Relaxed structures from a DFT study of Sn on Al's site in Al2O3 (R-3c)

They can include metastable forms and reference structures, such as a clean host or a free molecule. Learned potentials proposed many of the starting structures, and made any amorphous part.

A periodic cell (Al75O114Sn, charge +1), relaxed in HSE06:
190
Lattice="4.7529 10.9763 -4.3267 7.1293 -9.6043 -4.3267 -11.8822 -1.372 -4.3267" pbc="T T T"
O -0.729 -1.485 -11.897
O 1.648 0.114 -11.902
O -0.919 1.372 -11.901
Al -0.003 -0.002 -11.059
Al 0.004 -2.744 -10.573
Al -2.378 1.372 -10.574
Al 2.376 1.372 -10.577
O -1.643 -5.37 -9.731
O -3.828 -4.117 -9.735
O 0.923 -4.116 -9.731
O -1.647 -2.855 -9.736
O 3.105 -2.856 -9.736
O -4.025 -1.261 -9.739
O 0.728 -1.259 -9.738
O 5.48 -1.26 -9.737
O -1.456 0 -9.737
O 3.297 0.001 -9.738
O -4.025 1.26 -9.733
O 0.728 1.26 -9.738
O 5.479 1.26 -9.738
O -1.65 2.855 -9.736
O 3.103 2.856 -9.738
O -3.83 4.111 -9.731
O 0.921 4.115 -9.738
O -1.65 5.374 -9.731
Al -4.758 -5.48 -8.886
Al 0.004 -5.482 -8.885
Al -2.376 -1.374 -8.899
Al 2.377 -1.375 -8.907
Al 7.13 -1.371 -8.899
Al -4.748 2.743 -8.89
Al -0.003 2.744 -8.907
Al 4.754 2.746 -8.907
Al -2.374 6.853 -8.885
Al -4.754 -8.225 -8.395
Al -2.376 -4.117 -8.412
Al 2.374 -4.116 -8.411
Al -4.74 0.007 -8.412
Al -0.009 -0.003 -8.421
Al 4.759 -0.006 -8.421
Al 9.506 0.001 -8.412
Al -2.376 4.117 -8.411
Al 2.378 4.125 -8.421
Al -4.759 8.228 -8.395
O -0.923 -9.606 -7.575
O -3.102 -8.345 -7.575
O -0.729 -6.751 -7.575
O -5.484 -6.748 -7.564
O -3.299 -5.487 -7.571
O 1.454 -5.487 -7.569
O -5.486 -4.23 -7.57
O -0.729 -4.23 -7.57
O 4.019 -4.224 -7.568
O -3.101 -2.635 -7.573
O 1.644 -2.633 -7.572
O 6.402 -2.63 -7.575
O -5.649 -1.388 -7.576
O -0.922 -1.372 -7.573
O 3.832 -1.377 -7.577
O 8.585 -1.368 -7.573
O -3.102 -0.113 -7.575
O 1.648 -0.118 -7.584
O 6.401 -0.112 -7.573
O -5.465 1.49 -7.565
O -0.732 1.485 -7.577
O 4.03 1.487 -7.584
O 8.78 1.484 -7.57
O -3.292 2.747 -7.568
O 1.449 2.747 -7.584
O 6.21 2.741 -7.572
O -5.477 4.004 -7.566
O -0.727 4.008 -7.572
O 4.028 4.007 -7.577
O 8.777 4.003 -7.569
O -7.853 5.597 -7.57
O -3.104 5.6 -7.569
O 1.649 5.6 -7.573
O -5.673 6.857 -7.564
O -0.923 6.862 -7.57
O -3.106 8.122 -7.575
Al 2.376 1.372 -6.82
Al -7.13 -6.863 -6.726
Al -2.377 -6.858 -6.733
Al 2.373 -6.859 -6.726
Al -4.742 -2.758 -6.729
Al -0.008 -2.748 -6.733
Al 4.757 -2.746 -6.734
Al 9.512 -2.727 -6.729
Al -7.084 1.418 -6.689
Al -2.381 1.369 -6.734
Al 7.136 1.367 -6.733
Al -4.751 5.49 -6.726
Al 0 5.496 -6.733
Al 4.752 5.493 -6.734
Al -2.374 9.603 -6.732
Al -2.389 -1.382 -6.26
Al 2.373 -1.399 -6.271
Al 7.143 -1.378 -6.26
Al -0.023 2.76 -6.271
Al 4.777 2.755 -6.271
Al 2.374 6.875 -6.26
Al 2.374 -9.6 -6.246
Al -4.756 -5.492 -6.246
Al 0 -5.488 -6.247
Al 4.734 -5.476 -6.245
Al -7.098 -1.382 -6.222
Al -9.514 2.776 -6.222
Al -4.734 2.754 -6.245
Al 7.128 6.838 -6.245
Al -2.377 6.86 -6.247
O 3.162 0.09 -5.454
O 0.872 1.332 -5.453
O 3.093 2.694 -5.454
O 3.102 -8.119 -5.404
O 0.92 -6.859 -5.409
O 5.663 -6.857 -5.403
O -1.65 -5.6 -5.41
O 3.098 -5.599 -5.404
O 7.846 -5.593 -5.39
O -8.776 -4.015 -5.403
O -4.026 -4.007 -5.409
O 0.726 -4.005 -5.406
O 5.476 -4.006 -5.404
O -6.206 -2.753 -5.404
O -1.457 -2.744 -5.412
O 3.297 -2.745 -5.404
O -8.778 -1.479 -5.427
O -4.028 -1.487 -5.408
O 0.727 -1.486 -5.409
O 5.5 -1.505 -5.416
O -6.391 0.117 -5.391
O -1.678 0.105 -5.416
O -8.59 1.37 -5.427
O -3.832 1.377 -5.404
O 5.675 1.373 -5.409
O -6.394 2.64 -5.403
O -1.65 2.633 -5.404
O -4.022 4.232 -5.404
O 0.726 4.229 -5.409
O 5.481 4.228 -5.405
O -1.455 5.489 -5.406
O 3.306 5.516 -5.416
O 0.728 6.749 -5.412
O 5.484 6.745 -5.404
O 3.102 8.348 -5.408
O 0.918 9.606 -5.409
Al 4.745 -8.231 -4.558
Al -2.379 -4.116 -4.572
Al 2.373 -4.12 -4.563
Al -0.08 -0.052 -4.581
Al -9.506 0 -4.559
Al -4.744 0 -4.559
Al 4.837 -0.043 -4.581
Al -2.378 4.121 -4.563
Al 2.371 4.211 -4.581
Al 4.748 8.224 -4.559
Al 2.377 -6.862 -4.085
Al -0.002 -2.759 -4.085
Al 4.748 -2.759 -4.085
Al -4.754 -2.744 -4.085
Al -7.124 1.369 -4.068
Al -2.387 1.383 -4.085
Al -0.013 5.497 -4.085
Al 4.767 5.492 -4.085
Sn 2.376 1.372 -4.028
O 4.024 -1.248 -3.252
O -0.717 1.254 -3.252
O 3.821 4.109 -3.252
O 1.648 -5.384 -3.241
O -0.924 -4.117 -3.248
O 3.829 -4.119 -3.239
O -3.109 -2.857 -3.247
O 1.646 -2.873 -3.238
O -5.479 -1.26 -3.244
O -0.754 -1.275 -3.249
O 1.396 -0.12 -3.21
O -3.298 0.005 -3.243
O -5.479 1.263 -3.237
O 4.158 1.269 -3.21
O -3.106 2.86 -3.239
O 1.574 2.967 -3.21
O -0.935 4.126 -3.238
O 1.649 5.406 -3.249
Al -2.395 -1.375 -2.402
Al 2.393 -1.435 -2.363
Al -0.064 2.76 -2.363
Al -0.025 -0.023 -1.895
O 0.919 -1.385 -1.064
O -1.658 -0.109 -1.078
O 0.731 1.481 -1.1

A periodic cell (Al75O114Sn, charge -1), relaxed in HSE06:
190
Lattice="4.7529 10.9763 -4.3267 7.1293 -9.6043 -4.3267 -11.8822 -1.372 -4.3267" pbc="T T T"
O -0.733 -1.483 -11.887
O 1.647 0.117 -11.911
O -0.917 1.377 -11.907
Al 0 0.003 -11.058
Al 0.017 -2.738 -10.57
Al -2.372 1.373 -10.575
Al 2.376 1.372 -10.59
O -1.644 -5.359 -9.727
O -3.829 -4.097 -9.716
O 0.923 -4.118 -9.729
O 3.1 -2.854 -9.741
O -1.635 -2.847 -9.735
O -4.002 -1.257 -9.749
O 0.734 -1.256 -9.739
O 5.475 -1.255 -9.742
O -1.448 0.002 -9.742
O 3.296 0.002 -9.748
O -4.009 1.265 -9.733
O 0.729 1.26 -9.748
O 5.473 1.265 -9.739
O -1.646 2.858 -9.741
O 3.102 2.854 -9.748
O -3.828 4.108 -9.731
O 0.92 4.108 -9.739
O -1.652 5.375 -9.729
Al -4.763 -5.468 -8.875
Al 0.004 -5.489 -8.889
Al -2.366 -1.367 -8.892
Al 2.38 -1.366 -8.893
Al 7.119 -1.365 -8.892
Al -4.742 2.737 -8.888
Al 0.002 2.738 -8.893
Al 4.745 2.745 -8.893
Al -2.38 6.857 -8.889
Al -4.749 -8.218 -8.408
Al -2.368 -4.122 -8.412
Al 2.369 -4.111 -8.412
Al -4.747 -0.016 -8.403
Al 0.012 0.004 -8.409
Al 4.743 0.009 -8.409
Al 9.506 0.011 -8.412
Al -2.369 4.119 -8.412
Al 2.373 4.103 -8.409
Al -4.768 8.229 -8.408
O -0.925 -9.608 -7.584
O -3.099 -8.345 -7.584
O -5.488 -6.753 -7.554
O -0.727 -6.755 -7.581
O -3.295 -5.484 -7.561
O 1.455 -5.49 -7.573
O -5.485 -4.248 -7.563
O -0.721 -4.235 -7.575
O 4 -4.215 -7.564
O -3.069 -2.646 -7.565
O 1.645 -2.637 -7.578
O 6.4 -2.622 -7.573
O -5.549 -1.47 -7.596
O -0.915 -1.371 -7.578
O 3.838 -1.392 -7.603
O 8.578 -1.334 -7.565
O -7.4 -0.117 -7.562
O -3.095 -0.116 -7.573
O 1.658 -0.116 -7.583
O 6.397 -0.106 -7.578
O -5.413 1.514 -7.56
O -0.749 1.488 -7.603
O 4.024 1.495 -7.583
O 8.781 1.494 -7.575
O 1.446 2.738 -7.583
O 6.214 2.744 -7.578
O -3.274 2.759 -7.564
O -5.475 4.01 -7.568
O -0.731 4.01 -7.578
O 4.039 4.02 -7.603
O 8.779 4.006 -7.573
O -7.838 5.607 -7.563
O -3.107 5.601 -7.573
O 1.646 5.593 -7.578
O -5.668 6.857 -7.554
O -0.932 6.858 -7.575
O -3.111 8.123 -7.581
Al -7.13 -6.864 -6.726
Al -2.375 -6.862 -6.731
Al 2.373 -6.858 -6.726
Al -4.707 -2.787 -6.729
Al -0.001 -2.751 -6.729
Al 4.752 -2.737 -6.734
Al 9.519 -2.682 -6.729
Al -7.058 1.415 -6.711
Al -2.371 1.369 -6.734
Al 2.376 1.372 -6.654
Al 7.135 1.375 -6.729
Al -4.75 5.49 -6.726
Al -0.007 5.492 -6.729
Al 4.747 5.485 -6.734
Al -2.38 9.604 -6.731
Al -7.049 -1.373 -6.255
Al -2.375 -1.382 -6.25
Al 2.378 -1.376 -6.261
Al 7.137 -1.365 -6.25
Al -0.005 2.744 -6.261
Al 4.755 2.748 -6.261
Al -9.546 2.815 -6.255
Al 2.366 6.864 -6.25
Al 2.362 -9.592 -6.244
Al -4.757 -5.506 -6.244
Al -0.002 -5.493 -6.248
Al 4.726 -5.465 -6.248
Al -4.72 2.756 -6.248
Al 7.122 6.825 -6.248
Al -2.381 6.864 -6.248
O 3.184 0.064 -5.493
O 0.839 1.326 -5.493
O 3.105 2.726 -5.493
O 3.104 -8.117 -5.403
O 0.921 -6.864 -5.415
O 5.656 -6.847 -5.407
O -1.652 -5.607 -5.415
O 3.094 -5.599 -5.404
O -8.781 -4.026 -5.407
O -4.025 -4.021 -5.409
O 0.722 -4.021 -5.407
O 5.471 -3.998 -5.4
O -6.197 -2.758 -5.401
O -1.465 -2.767 -5.422
O 3.29 -2.75 -5.404
O -8.77 -1.489 -5.444
O -4.011 -1.496 -5.39
O 0.706 -1.518 -5.439
O 5.494 -1.499 -5.417
O -1.669 0.108 -5.417
O -8.585 1.382 -5.444
O -3.822 1.377 -5.4
O 5.714 1.371 -5.439
O -6.382 2.641 -5.407
O -1.651 2.641 -5.404
O -4.021 4.236 -5.404
O 5.489 4.225 -5.404
O 0.708 4.263 -5.439
O -1.468 5.501 -5.407
O 3.303 5.508 -5.417
O 5.48 6.738 -5.4
O 0.712 6.768 -5.422
O 3.085 8.337 -5.39
O 0.906 9.612 -5.409
O 7.834 -5.57 -5.349
O -6.365 0.116 -5.349
Al 4.751 -8.228 -4.562
Al -2.378 -4.128 -4.565
Al 2.364 -4.123 -4.561
Al -9.506 0 -4.6
Al -0.029 -0.035 -4.598
Al 4.797 -0.007 -4.598
Al -2.376 4.13 -4.561
Al 2.36 4.158 -4.598
Al -4.731 -0.002 -4.549
Al 4.74 8.214 -4.549
Al 2.375 -6.869 -4.086
Al -4.763 -2.749 -4.085
Al -0.018 -2.741 -4.076
Al 4.745 -2.744 -4.087
Al -7.12 1.361 -4.081
Al -2.374 1.378 -4.087
Al 0.011 5.502 -4.076
Al 4.756 5.482 -4.087
Sn 2.376 1.372 -3.664
O -0.876 -1.32 -3.27
O 1.67 5.534 -3.27
O 1.649 -5.404 -3.237
O -0.93 -4.123 -3.246
O 3.833 -4.124 -3.241
O -3.135 -2.88 -3.238
O 1.64 -2.93 -3.233
O -5.479 -1.265 -3.234
O 4.027 -1.256 -3.248
O 1.221 -0.394 -3.235
O -3.314 0.013 -3.237
O -5.481 1.268 -3.227
O -0.726 1.256 -3.248
O -3.113 2.859 -3.241
O 1.424 3.255 -3.235
O 3.827 4.117 -3.248
O -0.982 4.16 -3.233
Al 2.377 -1.456 -2.384
Al -2.437 -1.391 -2.402
Al -0.074 2.785 -2.384
Al -0.042 -0.07 -1.928
O -1.667 -0.115 -1.074
O 0.718 1.479 -1.117
O 0.906 -1.406 -1.023

A periodic cell (Al75O114Sn, charge +1), relaxed in DD-r2SCAN (32.2% exact exchange):
190
Lattice="4.7188 10.8976 -4.2966 7.0782 -9.5354 -4.2966 -11.797 -1.3622 -4.2966" pbc="T T T"
O -0.724 -1.475 -11.815
O 1.636 0.112 -11.82
O -0.912 1.362 -11.819
Al -0.003 -0.002 -10.982
Al 0.004 -2.725 -10.501
Al -2.361 1.362 -10.502
Al 2.359 1.362 -10.504
O -1.631 -5.332 -9.664
O -3.801 -4.088 -9.668
O 0.915 -4.086 -9.664
O -1.635 -2.834 -9.669
O 3.083 -2.835 -9.669
O -3.996 -1.253 -9.672
O 0.723 -1.251 -9.671
O 5.441 -1.252 -9.67
O -1.446 -0.001 -9.67
O 3.273 0 -9.671
O -3.996 1.251 -9.666
O 0.723 1.251 -9.671
O 5.44 1.251 -9.671
O -1.638 2.833 -9.669
O 3.081 2.834 -9.671
O -3.804 4.081 -9.664
O 0.914 4.085 -9.671
O -1.638 5.336 -9.664
Al -4.724 -5.441 -8.824
Al 0.004 -5.443 -8.823
Al -2.359 -1.364 -8.837
Al 2.36 -1.365 -8.845
Al 7.078 -1.361 -8.837
Al -4.715 2.723 -8.828
Al -0.004 2.724 -8.845
Al 4.72 2.726 -8.845
Al -2.357 6.803 -8.823
Al -2.359 -4.088 -8.355
Al 2.357 -4.087 -8.354
Al -4.706 0.006 -8.355
Al -0.009 -0.003 -8.364
Al 4.725 -0.006 -8.364
Al 9.437 0.001 -8.355
Al -2.359 4.087 -8.354
Al 2.36 4.095 -8.364
Al -4.72 -8.167 -8.338
Al -4.725 8.169 -8.338
O -0.916 -9.537 -7.523
O -3.081 -8.285 -7.523
O -5.446 -6.7 -7.512
O -0.725 -6.704 -7.523
O -3.275 -5.447 -7.519
O 1.444 -5.448 -7.517
O -5.447 -4.2 -7.518
O -0.724 -4.199 -7.518
O 3.99 -4.193 -7.516
O -3.079 -2.617 -7.521
O 1.632 -2.615 -7.52
O 6.355 -2.612 -7.523
O -5.608 -1.378 -7.524
O -0.915 -1.362 -7.521
O 3.805 -1.367 -7.525
O 8.524 -1.358 -7.521
O -3.081 -0.112 -7.523
O 1.636 -0.117 -7.531
O 6.355 -0.111 -7.521
O -5.426 1.478 -7.513
O -0.727 1.474 -7.525
O 4.001 1.475 -7.531
O 8.716 1.473 -7.518
O -3.268 2.727 -7.516
O 1.44 2.727 -7.531
O 6.166 2.721 -7.52
O -5.438 3.975 -7.514
O -0.722 3.979 -7.52
O 3.999 3.979 -7.525
O 8.714 3.975 -7.517
O -7.797 5.556 -7.518
O -3.082 5.559 -7.517
O 1.636 5.559 -7.521
O -5.632 6.807 -7.512
O -0.916 6.812 -7.518
O -3.084 8.065 -7.523
Al 2.359 1.362 -6.773
Al -7.079 -6.814 -6.679
Al -2.361 -6.809 -6.685
Al 2.356 -6.81 -6.679
Al -4.708 -2.739 -6.682
Al -0.008 -2.728 -6.686
Al 4.722 -2.727 -6.687
Al 9.443 -2.708 -6.682
Al -2.364 1.359 -6.687
Al 7.084 1.357 -6.686
Al -4.717 5.45 -6.679
Al 0 5.456 -6.686
Al 4.718 5.453 -6.687
Al -2.357 9.534 -6.685
Al -7.033 1.407 -6.643
Al 2.357 -9.532 -6.204
Al -4.722 -5.453 -6.204
Al 0 -5.449 -6.205
Al 4.7 -5.438 -6.203
Al -7.047 -1.372 -6.18
Al -2.372 -1.372 -6.218
Al 2.357 -1.389 -6.229
Al 7.092 -1.368 -6.218
Al -4.7 2.734 -6.203
Al -0.022 2.739 -6.229
Al 4.742 2.735 -6.229
Al -9.446 2.756 -6.18
Al -2.36 6.81 -6.205
Al 2.356 6.825 -6.218
Al 7.077 6.789 -6.203
O 3.08 -8.062 -5.367
O 0.913 -6.81 -5.372
O 5.622 -6.808 -5.366
O -1.638 -5.559 -5.374
O 3.076 -5.558 -5.367
O 7.79 -5.552 -5.354
O -8.713 -3.987 -5.366
O -3.997 -3.98 -5.372
O 0.721 -3.977 -5.369
O 5.437 -3.979 -5.367
O -6.162 -2.734 -5.368
O -1.447 -2.725 -5.375
O 3.272 -2.726 -5.368
O -8.715 -1.468 -5.39
O -3.999 -1.476 -5.371
O 0.723 -1.474 -5.372
O 5.46 -1.494 -5.379
O -6.344 0.115 -5.354
O -1.665 0.104 -5.379
O 3.139 0.089 -5.415
O 0.867 1.323 -5.415
O -8.529 1.359 -5.39
O -3.805 1.367 -5.367
O 5.633 1.363 -5.372
O -6.348 2.621 -5.366
O -1.638 2.614 -5.368
O 3.071 2.674 -5.415
O -3.993 4.201 -5.367
O 0.721 4.197 -5.372
O 5.442 4.197 -5.368
O -1.446 5.449 -5.369
O 3.281 5.475 -5.379
O 0.723 6.701 -5.375
O 5.445 6.697 -5.367
O 3.08 8.287 -5.371
O 0.911 9.537 -5.372
Al 4.71 -8.173 -4.526
Al -2.362 -4.087 -4.54
Al 2.355 -4.091 -4.531
Al -0.08 -0.052 -4.549
Al -9.438 0 -4.527
Al -4.71 -0.001 -4.527
Al 4.802 -0.043 -4.549
Al -2.361 4.091 -4.531
Al 2.354 4.18 -4.549
Al 4.713 8.165 -4.527
Al 2.359 -6.813 -4.058
Al -4.72 -2.725 -4.058
Al -0.002 -2.74 -4.058
Al 4.714 -2.739 -4.058
Al -2.37 1.372 -4.058
Al -0.013 5.457 -4.058
Al 4.732 5.452 -4.058
Al -7.073 1.359 -4.042
Sn 2.359 1.362 -4.001
O 1.635 -5.346 -3.22
O -0.917 -4.088 -3.226
O 3.802 -4.09 -3.217
O 1.634 -2.852 -3.216
O -3.087 -2.837 -3.225
O -5.44 -1.252 -3.222
O -0.749 -1.266 -3.227
O 3.994 -1.239 -3.231
O 1.387 -0.118 -3.188
O -3.273 0.005 -3.221
O -0.712 1.246 -3.231
O -5.44 1.254 -3.216
O 4.126 1.26 -3.188
O -3.084 2.838 -3.217
O 1.563 2.943 -3.188
O -0.928 4.097 -3.216
O 3.794 4.079 -3.231
O 1.637 5.368 -3.227
Al -2.378 -1.366 -2.385
Al 2.375 -1.424 -2.347
Al -0.062 2.741 -2.347
Al -0.024 -0.023 -1.884
O 0.912 -1.375 -1.057
O -1.646 -0.108 -1.071
O 0.727 1.469 -1.094

A periodic cell (Al75O114Sn, charge -1), relaxed in DD-r2SCAN (32.2% exact exchange):
190
Lattice="4.7188 10.8976 -4.2966 7.0782 -9.5354 -4.2966 -11.797 -1.3622 -4.2966" pbc="T T T"
O -0.728 -1.472 -11.807
O 1.635 0.115 -11.83
O -0.91 1.366 -11.825
Al 0.001 0.003 -10.983
Al 0.017 -2.719 -10.5
Al -2.354 1.363 -10.504
Al 2.359 1.362 -10.52
O -1.632 -5.322 -9.663
O -3.803 -4.068 -9.651
O 0.916 -4.089 -9.664
O -1.623 -2.826 -9.67
O 3.078 -2.832 -9.675
O -3.971 -1.249 -9.684
O 0.73 -1.248 -9.672
O 5.436 -1.246 -9.675
O -1.438 0.002 -9.676
O 3.271 0.002 -9.681
O -3.979 1.256 -9.668
O 0.725 1.252 -9.681
O 5.434 1.256 -9.672
O -1.633 2.836 -9.675
O 3.081 2.832 -9.681
O -3.801 4.078 -9.665
O 0.913 4.078 -9.672
O -1.64 5.337 -9.664
Al 0.004 -5.45 -8.829
Al -4.729 -5.429 -8.815
Al -2.349 -1.358 -8.831
Al 2.363 -1.357 -8.832
Al 7.068 -1.355 -8.831
Al -4.707 2.717 -8.827
Al 0.002 2.718 -8.831
Al 4.711 2.725 -8.831
Al -2.363 6.808 -8.829
Al -4.715 -8.161 -8.353
Al -2.351 -4.093 -8.357
Al 2.352 -4.081 -8.357
Al 0.012 0.004 -8.353
Al 4.709 0.008 -8.353
Al 9.438 0.01 -8.357
Al -2.352 4.089 -8.357
Al 2.356 4.074 -8.353
Al -4.732 8.171 -8.353
Al -4.712 -0.015 -8.347
O -0.918 -9.539 -7.533
O -3.078 -8.285 -7.533
O -5.448 -6.706 -7.504
O -0.722 -6.707 -7.529
O 1.445 -5.451 -7.522
O -3.27 -5.446 -7.51
O -5.445 -4.218 -7.513
O -0.716 -4.205 -7.524
O 3.97 -4.183 -7.513
O -3.047 -2.629 -7.515
O 1.633 -2.619 -7.527
O 6.353 -2.603 -7.522
O -5.506 -1.46 -7.547
O -0.907 -1.361 -7.527
O 3.81 -1.38 -7.548
O 8.518 -1.324 -7.514
O -7.342 -0.115 -7.52
O -3.072 -0.114 -7.522
O 1.645 -0.114 -7.529
O 6.351 -0.105 -7.527
O -5.373 1.502 -7.509
O -0.741 1.476 -7.548
O 3.994 1.482 -7.529
O 8.717 1.482 -7.524
O -3.249 2.739 -7.513
O 1.437 2.718 -7.529
O 6.169 2.724 -7.527
O -5.435 3.982 -7.517
O -0.726 3.981 -7.527
O 4.008 3.989 -7.548
O 8.716 3.978 -7.522
O -7.782 5.566 -7.513
O -3.085 5.56 -7.522
O 1.633 5.552 -7.527
O -5.626 6.808 -7.504
O -0.925 6.808 -7.524
O -3.089 8.064 -7.529
Al -7.079 -6.816 -6.681
Al -2.358 -6.814 -6.686
Al 2.355 -6.809 -6.681
Al -4.673 -2.768 -6.683
Al -0.001 -2.732 -6.685
Al 4.718 -2.718 -6.687
Al 9.451 -2.663 -6.683
Al -7.007 1.403 -6.667
Al -2.354 1.359 -6.687
Al 7.085 1.365 -6.685
Al 4.712 5.445 -6.687
Al -4.715 5.451 -6.681
Al -0.007 5.453 -6.685
Al -2.363 9.535 -6.686
Al 2.359 1.362 -6.612
Al 2.345 -9.523 -6.203
Al -4.723 -5.467 -6.203
Al -0.002 -5.454 -6.208
Al 4.692 -5.426 -6.207
Al -6.999 -1.363 -6.216
Al -2.358 -1.373 -6.21
Al 2.36 -1.365 -6.217
Al 7.086 -1.356 -6.21
Al -4.686 2.736 -6.207
Al -0.004 2.725 -6.217
Al 4.72 2.726 -6.217
Al -9.477 2.793 -6.216
Al -2.364 6.815 -6.208
Al 2.349 6.814 -6.21
Al 7.071 6.776 -6.207
O 3.082 -8.06 -5.367
O 0.913 -6.816 -5.378
O 5.614 -6.798 -5.372
O -1.639 -5.567 -5.379
O 3.072 -5.559 -5.368
O -8.718 -3.999 -5.372
O -3.996 -3.994 -5.373
O 0.717 -3.994 -5.371
O 5.431 -3.971 -5.364
O -6.153 -2.738 -5.366
O -1.456 -2.748 -5.387
O 3.265 -2.73 -5.368
O -8.705 -1.481 -5.404
O -3.981 -1.485 -5.354
O 0.7 -1.509 -5.405
O 5.455 -1.488 -5.382
O -1.657 0.106 -5.382
O 3.156 0.067 -5.446
O 0.839 1.319 -5.446
O -8.522 1.375 -5.404
O -3.796 1.367 -5.364
O 5.675 1.36 -5.405
O -6.335 2.623 -5.372
O -1.638 2.623 -5.368
O 3.081 2.7 -5.446
O -3.991 4.205 -5.368
O 0.702 4.234 -5.405
O 5.449 4.193 -5.368
O -1.459 5.462 -5.371
O 3.279 5.468 -5.382
O 0.707 6.721 -5.387
O 5.441 6.689 -5.364
O 3.064 8.276 -5.354
O 0.898 9.543 -5.373
O 7.779 -5.529 -5.316
O -6.319 0.114 -5.316
Al -9.438 0 -4.573
Al -0.031 -0.039 -4.566
Al 4.767 -0.007 -4.566
Al 2.34 4.132 -4.566
Al 4.717 -8.169 -4.533
Al -2.361 -4.099 -4.535
Al 2.347 -4.094 -4.53
Al -4.698 -0.002 -4.519
Al -2.36 4.1 -4.53
Al 4.706 8.155 -4.519
Al 2.357 -6.82 -4.06
Al -4.729 -2.729 -4.06
Al -0.017 -2.723 -4.051
Al 4.712 -2.725 -4.06
Al -7.071 1.352 -4.056
Al -2.357 1.368 -4.06
Al 4.722 5.443 -4.06
Al 0.009 5.462 -4.051
Sn 2.359 1.362 -3.646
O -0.872 -1.313 -3.25
O 1.657 5.497 -3.25
O 1.637 -5.367 -3.216
O -0.923 -4.094 -3.225
O 3.806 -4.096 -3.221
O -3.113 -2.859 -3.218
O 1.628 -2.91 -3.212
O -5.441 -1.257 -3.213
O 3.999 -1.248 -3.227
O 1.212 -0.396 -3.223
O -3.29 0.013 -3.216
O -0.721 1.247 -3.227
O -5.443 1.259 -3.207
O -3.091 2.837 -3.221
O 1.41 3.235 -3.223
O -0.975 4.131 -3.212
O 3.799 4.087 -3.227
Al -2.42 -1.381 -2.386
Al 2.358 -1.445 -2.37
Al -0.072 2.766 -2.37
Al -0.041 -0.069 -1.919
O -1.655 -0.114 -1.069
O 0.71 1.468 -1.107
O 0.898 -1.396 -1.02
